Relaxed crystal structures

RbBi3O5 (Pc), relaxed in PBEsol:
{"group": "Pc", "cell": {"a": 3.564, "b": 10.466, "c": 9.213, "beta": 81.14}, "sites": [["Rb", "2a", 0.5, 0.9451, 0.33], ["Bi", "2a", 0.1387, 0.739, -0.0059], ["Bi", "2a", 0.8382, 0.2861, 0.147], ["Bi", "2a", 0.4597, 0.4117, 0.8252], ["O", "2a", 0.34, 0.4165, 0.0609], ["O", "2a", -0.3604, 0.8586, 0.0385], ["O", "2a", 1.2553, 0.8132, 0.7764], ["O", "2a", -0.2212, 0.5995, 0.8427], ["O", "2a", 0.9176, 0.7184, 0.3465]]}

KBi3O5 (Pc), relaxed in PBEsol:
{"group": "Pc", "cell": {"a": 3.554, "b": 10.163, "c": 9.233, "beta": 82.46}, "sites": [["K", "2a", 0.5, 0.9671, 0.33], ["Bi", "2a", -0.0568, 0.7454, 1.0154], ["Bi", "2a", 0.618, 0.2839, 0.168], ["Bi", "2a", 0.2218, 0.4097, 0.8506], ["O", "2a", 0.1159, 0.4173, 0.0869], ["O", "2a", 0.4403, 0.867, 0.0647], ["O", "2a", 0.0382, 0.8263, 0.8019], ["O", "2a", 0.564, 0.6002, 0.8657], ["O", "2a", 0.6793, 0.7212, 0.3801]]}

KBi3O5 (Pc), relaxed in r2SCAN:
{"group": "Pc", "cell": {"a": 3.58, "b": 10.192, "c": 9.312, "beta": 81.25}, "sites": [["K", "2a", 0.5, 0.9655, 0.33], ["Bi", "2a", 0.9457, 0.7451, 0.0135], ["Bi", "2a", 0.658, 0.2811, 0.1671], ["Bi", "2a", 0.2685, 0.4056, 0.8466], ["O", "2a", 0.1469, 0.4102, 0.0795], ["O", "2a", 0.4417, 0.864, 0.0634], ["O", "2a", 0.0492, 0.8267, 0.8031], ["O", "2a", 0.5831, 0.6016, 0.8587], ["O", "2a", 0.7218, 0.7227, 0.3725]]}

CsBi3O5 (P21/c), relaxed in r2SCAN:
{"group": "P2_1/c", "cell": {"a": 7.122, "b": 14.766, "c": 7.905, "beta": 116.63}, "sites": [["Cs", "4e", 0.0478, 0.2525, 0.4754], ["Bi", "4e", 0.0204, 0.0057, 0.7255], ["Bi", "4e", 0.4499, 0.6038, 0.1264], ["Bi", "4e", 0.4826, 0.6283, 0.5948], ["O", "4e", 0.1775, 0.6238, 0.8699], ["O", "4e", 0.1995, 0.0425, 0.5866], ["O", "4e", 0.2811, 0.0802, 0.9651], ["O", "4e", 0.296, 0.6354, 0.2933], ["O", "4e", 0.424, 0.2355, 0.3724]]}

RbBi3O5 (P21/c), relaxed in r2SCAN:
{"group": "P2_1/c", "cell": {"a": 6.977, "b": 14.567, "c": 7.761, "beta": 116.65}, "sites": [["Rb", "4e", 0.0486, 0.2481, 0.4619], ["Bi", "4e", 0.015, 0.008, 0.7288], ["Bi", "4e", 0.4581, 0.604, 0.1345], ["Bi", "4e", 0.4878, 0.6301, 0.6039], ["O", "4e", 0.1785, 0.6291, 0.8719], ["O", "4e", 0.2023, 0.0449, 0.5909], ["O", "4e", 0.279, 0.0829, 0.9716], ["O", "4e", 0.2935, 0.6388, 0.2954], ["O", "4e", 0.3987, 0.235, 0.3545]]}

Bi4PdO6 (Fd-3m), relaxed in r2SCAN:
{"group": "Fd-3m", "origin": 1, "cell": {"a": 11.573}, "sites": [["Pd", "8b", 0.5, 0.5, 0.5], ["Bi", "32e", 0.8838, 0.8838, 0.8838], ["O", "48f", 0.1924, 0, 0]]}

BiSbO3 (P21212), relaxed in r2SCAN:
{"group": "P2_12_12", "cell": {"a": 5.09, "b": 12.621, "c": 5.48}, "sites": [["Bi", "4c", 0.7913, 0.8719, 0.9267], ["Sb", "4c", 0.2036, 0.8828, 0.432], ["O", "2a", 0, 0, 0.7433], ["O", "2a", 0, 0, 0.2586], ["O", "4c", 0.9122, 0.8056, 0.5854], ["O", "4c", 0.1318, 0.8118, 0.103]]}

BiSbO3 (P21), relaxed in r2SCAN:
{"group": "P2_1", "cell": {"a": 5.077, "b": 12.622, "c": 5.505, "beta": 88.86}, "sites": [["Bi", "2a", 0.5387, 0.8719, 0.9462], ["Bi", "2a", 0.9577, 0.1284, 0.9115], ["Sb", "2a", 0.9393, 0.8892, 0.4449], ["Sb", "2a", 0.5272, 0.1258, 0.4202], ["O", "2a", 0.766, 0.9908, 0.7505], ["O", "2a", 0.7334, 0.0005, 0.2642], ["O", "2a", 0.6558, 0.8028, 0.6002], ["O", "2a", 0.8275, 0.1917, 0.5771], ["O", "2a", 0.8699, 0.8091, 0.121], ["O", "2a", 0.6109, 0.1867, 0.0892]]}

Bi3AsO6 (P-1), relaxed in r2SCAN:
{"group": "P-1", "cell": {"a": 4.955, "b": 13.279, "c": 5.584, "alpha": 85.6, "beta": 91.44, "gamma": 99.56}, "sites": [["Bi", "2i", 0.9546, 0.1166, 0.1852], ["Bi", "2i", 0.4094, 0.378, 0.1974], ["Bi", "2i", -0.0272, 0.377, 0.6996], ["As", "2i", 0.3446, 0.163, 0.66], ["O", "2i", 0.1333, 0.2497, 0.5342], ["O", "2i", 0.3136, 0.0948, 0.3957], ["O", "2i", 0.1113, 0.0761, 0.8482], ["O", "2i", 0.1032, 0.2673, 0.0332], ["O", "2i", 0.3528, 0.4447, 0.839], ["O", "2i", 0.1051, 0.4445, 0.3432]]}

Bi3AsO6 (P-1), relaxed in r2SCAN:
{"group": "P-1", "cell": {"a": 5.664, "b": 8.311, "c": 7.601, "alpha": 90.08, "beta": 112.64, "gamma": 89.31}, "sites": [["As", "2i", 0.042, 0.1674, 0.3279], ["Bi", "2i", 0.0116, 0.3195, 0.8687], ["Bi", "2i", 0.4411, 0.5425, 0.7165], ["Bi", "2i", 0.5047, 0.944, 0.2474], ["O", "2i", 0.2483, 0.1978, 0.2047], ["O", "2i", 0.3023, 0.3011, 0.7337], ["O", "2i", 0.2343, 1.0007, 0.4646], ["O", "2i", 0.2358, 0.5218, 0.9967], ["O", "2i", 0.7867, 0.0501, 0.1538], ["O", "2i", 0.2694, 0.5518, 0.3739]]}

Bi3AsO6 (C2/m), relaxed in r2SCAN:
{"group": "I2/m", "cell": {"a": 11.708, "b": 14.081, "c": 3.984, "beta": 87.49}, "sites": [["Bi", "8j", 0.1847, 0.1518, 0.4483], ["Bi", "4g", 0, 0.3149, 0], ["As", "4i", 0.3085, 0, 0.9184], ["O", "8j", 0.1697, 0.2363, -0.0008], ["O", "4h", 0, 0.2216, 0.5], ["O", "4i", 0.1682, 0, 0.1146], ["O", "8j", 0.3595, 0.1023, 0.1157]]}

Bi3AsO6 (C2/c), relaxed in r2SCAN:
{"group": "C2/c", "cell": {"a": 12.468, "b": 13.722, "c": 8.234, "beta": 109.48}, "sites": [["Bi", "8f", 0.1703, 0.1647, 0.3374], ["Bi", "8f", 0.1875, 0.1493, 0.8482], ["Bi", "8f", 0.008, 0.3315, -0.0354], ["As", "8f", 0.343, 0.0234, 0.6349], ["O", "8f", 0.1695, 0.2423, 0.0755], ["O", "8f", 0.1861, 0.2286, 0.5942], ["O", "4e", 0, 0.2321, 0.25], ["O", "4e", 0, 0.7755, 0.25], ["O", "8f", 0.1953, 0.0095, 0.5458], ["O", "8f", 0.353, 0.0612, 0.8447], ["O", "8f", 0.3787, 0.8972, 0.6783]]}
